Relaxed surfaces of Zn2Mo3O8 (P63mc)

Miller indices refer to the conventional cell with roughly a = 5.8 Å, c = 9.9 Å. A slab's termination, or an adsorbate's site, needn't be the most stable one. Unless it was free, the lattice is the bulk crystal's, which may come from another functional.

A (0001) slab (12 Mo, 32 O and 8 Zn atoms), relaxed in r2SCAN+U with the first 26 atoms held:
52
Lattice="5.7734 0 0 -2.8867 4.9999 0 0 0 33.7235" pbc="T T F"
Zn 0 3.333 12.245
O 0 0 12.794
O 2.887 0.118 13.068
O 1.546 2.441 13.068
O 4.228 2.441 13.068
Mo 1.259 0.727 14.209
Mo 4.514 0.727 14.209
Mo 2.887 3.546 14.209
O 2.887 1.667 15.256
O 0 1.669 15.363
O -1.441 4.165 15.363
O 1.441 4.165 15.363
Zn 0 3.333 16.524
Zn 2.887 1.667 17.199
O 0 0 17.749
O -1.341 2.559 18.023
O 1.341 2.559 18.023
O 0 4.882 18.023
Mo 0 1.454 19.163
Mo -1.628 4.273 19.163
Mo 1.628 4.273 19.163
O 0 3.333 20.211
O 1.446 0.835 20.317
O 4.328 0.835 20.317
O 2.887 3.331 20.317
Zn 2.887 1.667 21.479
Zn 2.887 1.667 7.661
O 0 0 7.817
O -1.347 2.556 8.195
O 1.347 2.556 8.195
O 0 4.888 8.195
Mo 0 1.469 9.24
Mo -1.615 4.266 9.24
Mo 1.615 4.266 9.24
O 0 3.333 10.313
O 1.428 0.824 10.421
O 4.345 0.824 10.421
O 2.887 3.351 10.421
Zn 2.887 1.667 11.519
Zn 0 3.333 22.115
O 0 0 22.726
O 2.887 0.082 23.019
O 1.514 2.459 23.019
O 4.259 2.459 23.019
Mo 1.274 0.735 24.134
Mo 4.5 0.735 24.134
Mo 2.887 3.529 24.134
O 2.887 1.667 25.082
O 0 1.578 25.396
O -1.52 4.211 25.396
O 1.52 4.211 25.396
Zn 0 3.333 25.931

A (10-10) slab (18 Mo, 48 O and 12 Zn atoms), relaxed in r2SCAN+U:
78
Lattice="5.7734 0 0 0 9.9095 0 0 0 29.5797" pbc="T T F"
O 0 5.656 7.093
O 2.887 5.782 7.382
Zn 2.887 3.927 7.653
O 1.46 2.714 7.763
O 4.313 2.714 7.763
Mo 1.183 6.724 8.201
Mo 4.59 6.724 8.201
Mo 0 2.214 8.635
O 0 8.211 8.743
O 2.887 7.945 8.861
Zn 2.887 9.816 9.308
O 1.486 5.804 9.797
O 4.288 5.804 9.797
O 1.345 0.832 9.873
O 4.428 0.832 9.873
Zn 0 9.327 10.54
O 0 2.993 10.588
O 2.887 3.108 10.591
Zn 0 4.877 10.74
Mo 2.887 6.945 10.846
O 1.434 8.106 11.421
O 4.34 8.106 11.421
Mo 1.641 1.979 11.545
Mo 4.133 1.979 11.545
O 0 0.864 12.189
O 2.887 0.578 12.315
O 2.887 5.561 12.311
O 0 5.842 12.414
Mo 1.625 6.981 13.022
Mo 4.148 6.981 13.022
O 1.441 3.17 13.107
O 4.333 3.17 13.107
Mo 2.887 2.027 13.735
O 0 8.028 13.948
O 2.887 8.145 13.944
Zn 0 0.07 13.954
Zn 0 4.317 13.957
O 1.343 5.843 14.708
O 4.43 5.843 14.708
O 1.543 0.888 14.872
O 4.23 0.888 14.872
O 2.887 3.074 15.632
O 0 3.191 15.636
Zn 2.887 5.024 15.626
Zn 2.887 9.272 15.623
Mo 0 6.982 15.845
O 1.446 8.125 16.472
O 4.328 8.125 16.472
Mo 1.262 2.026 16.558
Mo 4.512 2.026 16.558
O 2.887 0.887 17.166
O 0 0.606 17.269
O 0 5.533 17.265
O 2.887 5.819 17.391
Mo 1.246 6.934 18.035
Mo 4.527 6.934 18.035
O 1.453 3.151 18.158
O 4.32 3.151 18.158
Mo 0 1.991 18.734
Zn 2.887 9.832 18.84
Zn 2.887 4.372 19.04
O 2.887 7.948 18.992
O 0 8.063 18.988
O 1.542 5.787 19.707
O 4.232 5.787 19.707
O 1.401 0.849 19.782
O 4.372 0.849 19.782
Zn 0 4.862 20.271
O 0 2.991 20.719
O 2.887 3.256 20.837
Mo 2.887 7.168 20.945
Mo 1.703 1.769 21.379
Mo 4.07 1.769 21.379
O 1.426 7.668 21.817
O 4.347 7.668 21.817
Zn 0 8.881 21.926
O 0 0.827 22.198
O 2.887 0.701 22.487

A (10-13) slab (30 Mo, 80 O and 20 Zn atoms), relaxed in r2SCAN+U with the first 55 atoms held:
130
Lattice="5.7734 0 0 2.8867 17.9775 0 0 0 30.0456" pbc="T T F"
Mo 2.887 9.502 12.028
O 4.332 10.655 12.649
O 7.215 10.655 12.649
O 5.773 5.763 12.802
Zn 5.773 13.754 12.803
O 2.887 6.013 12.966
O 4.228 14.953 12.999
O 7.319 14.953 12.999
Mo 4.514 17.011 13.005
Mo 7.032 17.011 13.005
O 1.441 0.973 13.107
O 4.332 0.973 13.107
Zn 2.887 4.07 13.263
Zn 5.773 2.307 13.618
Mo 1.259 7.15 13.582
Mo 4.514 7.15 13.582
O 2.887 8.511 13.938
O 5.773 8.572 14.025
Zn 5.773 10.601 14.077
O 2.887 12.666 14.18
O 1.341 3.779 14.442
O 4.432 3.779 14.442
O 2.887 16.805 14.397
O 5.773 12.719 14.474
O 5.773 16.861 14.488
Mo 2.887 14.659 14.559
Mo 5.773 5.33 14.784
O 1.446 6.483 15.406
O 4.328 6.483 15.406
O 2.887 1.592 15.558
Zn 2.887 9.582 15.559
O 5.773 1.842 15.722
O 4.432 10.781 15.755
O 7.114 10.781 15.755
Mo 4.146 12.84 15.761
Mo 7.401 12.84 15.761
O 4.332 14.779 15.863
O 7.215 14.779 15.863
Zn 2.887 17.876 16.019
Mo 1.628 2.978 16.338
Mo 4.146 2.978 16.338
Zn 5.773 16.113 16.374
O 5.773 4.339 16.694
O 2.887 4.4 16.781
Zn 2.887 6.429 16.833
O 5.773 8.494 16.936
O 2.887 8.547 17.23
O 5.773 12.633 17.153
O 2.887 12.689 17.244
O 4.432 17.585 17.198
O 7.114 17.585 17.198
Mo 5.773 10.487 17.315
Mo 2.887 1.158 17.54
O 1.441 2.311 18.162
O 4.332 2.311 18.162
O 5.773 14.287 7.26
O 2.887 14.57 7.361
Zn 2.887 12.752 7.996
O 5.773 17.069 8.15
Mo 4.47 15.552 8.205
Mo 7.076 15.552 8.205
O 2.887 16.816 8.482
O 5.773 3.283 8.573
Zn 2.887 0.951 8.792
O 5.773 7.011 8.894
O 4.406 12.259 8.94
O 7.141 12.259 8.94
O 2.887 2.955 8.964
Mo 5.773 5.189 9.245
Mo 5.773 13.639 9.244
O 4.338 14.929 9.941
O 7.209 14.929 9.941
O 2.887 9.902 10.034
Zn 2.887 17.883 10.09
O 1.514 1.1 10.23
O 4.259 1.1 10.23
Mo 1.28 3.211 10.213
Mo 4.493 3.211 10.213
O 5.773 10.204 10.267
O 1.516 5.212 10.351
O 4.257 5.212 10.351
Zn 5.773 8.259 10.357
Mo 4.167 11.294 10.811
Mo 7.38 11.294 10.811
Zn 2.887 6.5 11.012
O 2.887 12.727 11.241
O 5.773 12.694 11.154
Zn 2.887 14.719 11.424
O 5.773 16.851 11.413
O 2.887 2.986 11.64
O 1.542 7.944 11.644
O 4.231 7.944 11.644
O 5.773 3.027 11.685
O 2.887 16.874 11.737
Mo 2.887 0.855 11.825
Zn 5.773 5.399 18.319
O 2.887 15.326 18.253
O 5.773 15.599 18.412
Mo 4.492 8.689 18.523
Mo 7.054 8.689 18.523
O 1.528 6.616 18.553
O 4.245 6.616 18.553
O 4.314 10.612 18.623
O 7.232 10.612 18.623
Zn 5.773 13.641 18.945
Zn 2.887 11.994 19.133
Mo 4.148 16.7 19.108
Mo 7.399 16.7 19.108
O 2.887 0.114 19.439
O 5.773 0.147 19.586
O 2.887 4.357 19.618
Zn 5.773 2.12 19.677
O 2.887 8.42 19.844
O 4.163 13.325 19.903
O 7.384 13.325 19.903
O 5.773 4.493 20.042
O 5.773 8.645 20.03
Mo 2.887 6.352 20.095
Mo 2.887 14.778 20.143
Zn 2.887 1.391 20.79
O 4.305 15.956 20.833
O 7.242 15.956 20.833
O 1.386 2.479 21.138
O 4.387 2.479 21.138
Mo 1.682 4.356 21.219
Mo 4.092 4.356 21.219
Zn 5.773 7.423 21.406
O 1.515 6.38 21.508
O 4.258 6.38 21.508
O 2.887 4.247 22.689

A (10-12) slab (24 Mo, 64 O and 16 Zn atoms), relaxed in r2SCAN+U with the first 38 atoms held:
104
Lattice="5.7734 0 0 0 14.0781 0 0 0 28.7351" pbc="T T F"
Mo 1.628 5.32 11.9
Mo 4.146 5.32 11.9
O 0 6.725 11.983
O 2.887 6.802 12.056
Zn 0 2.238 12.19
O 1.446 13.248 12.644
O 4.328 13.248 12.644
Zn 2.887 0.578 12.883
Mo 1.259 11.327 12.923
Mo 4.514 11.327 12.923
O 1.546 9.307 13.32
O 4.228 9.307 13.32
O 1.546 2.184 13.403
O 4.228 2.184 13.403
Mo 2.887 3.771 13.435
Zn 0 8.093 13.363
O 1.441 5.024 13.819
O 4.332 5.024 13.819
O 2.887 11.396 14.329
O 0 11.47 14.406
O 0 0.257 14.926
O 2.887 7.296 14.926
Mo 2.887 9.324 14.908
O 2.887 0.534 15.038
Zn 0 5.25 15.229
O 0 7.405 15.204
Mo 1.259 1.769 15.419
Mo 4.514 1.769 15.419
O 2.887 3.174 15.502
O 0 3.25 15.576
Zn 2.887 12.764 15.709
O 1.441 9.697 16.163
O 4.332 9.697 16.163
Mo 1.628 7.775 16.443
Mo 4.146 7.775 16.443
Zn 0 11.105 16.403
O 1.341 5.755 16.839
O 4.432 5.755 16.839
O 2.887 4.266 7.315
O 2.887 0.516 7.741
O 0 7.451 7.849
O 2.887 7.733 7.929
Mo 2.887 2.522 8.003
O 0 10.353 8.145
O 0 0.267 8.196
Zn 0 12.32 8.431
Zn 2.887 5.763 8.472
Mo 1.321 8.876 8.504
Mo 4.452 8.876 8.504
O 2.887 10.188 8.544
O 1.364 2.775 9.09
O 4.41 2.775 9.09
Mo 1.605 0.787 9.357
Mo 4.168 0.787 9.357
Zn 0 4.136 9.503
O 1.353 5.753 9.809
O 4.421 5.753 9.809
O 1.374 12.791 9.794
O 4.4 12.791 9.794
Mo 0 7.279 9.898
Zn 2.887 11.589 9.878
O 1.436 8.625 10.343
O 4.338 8.625 10.343
O 0 0.858 10.806
O 2.887 0.899 10.837
O 2.887 3.804 11.405
O 0 10.852 11.394
Mo 0 12.878 11.407
O 0 4.095 11.519
O 2.887 10.939 11.701
Zn 2.887 8.801 11.817
Mo 0 0.197 16.936
Zn 2.887 4.549 16.918
O 1.332 12.721 16.884
O 4.441 12.721 16.884
O 1.449 1.457 17.332
O 4.324 1.457 17.332
O 0 7.86 17.844
O 2.887 7.901 17.904
O 0 3.767 18.374
O 2.887 10.709 18.372
Mo 0 5.811 18.468
O 0 11.017 18.481
O 2.887 3.892 18.729
Zn 2.887 1.649 18.878
Mo 1.629 12.24 18.944
Mo 4.144 12.24 18.944
O 0 13.647 19.019
O 2.887 13.726 19.144
Zn 0 9.195 19.371
O 1.452 6.109 19.729
O 4.322 6.109 19.729
Mo 1.209 4.113 19.93
Mo 4.565 4.113 19.93
Zn 2.887 7.526 19.886
Zn 0 1.123 20.079
O 1.497 2.242 20.247
O 4.277 2.242 20.247
Mo 2.887 10.487 20.312
O 1.617 9.047 20.366
O 4.157 9.047 20.366
O 1.466 11.788 20.759
O 4.307 11.788 20.759
O 0 4.317 21.39
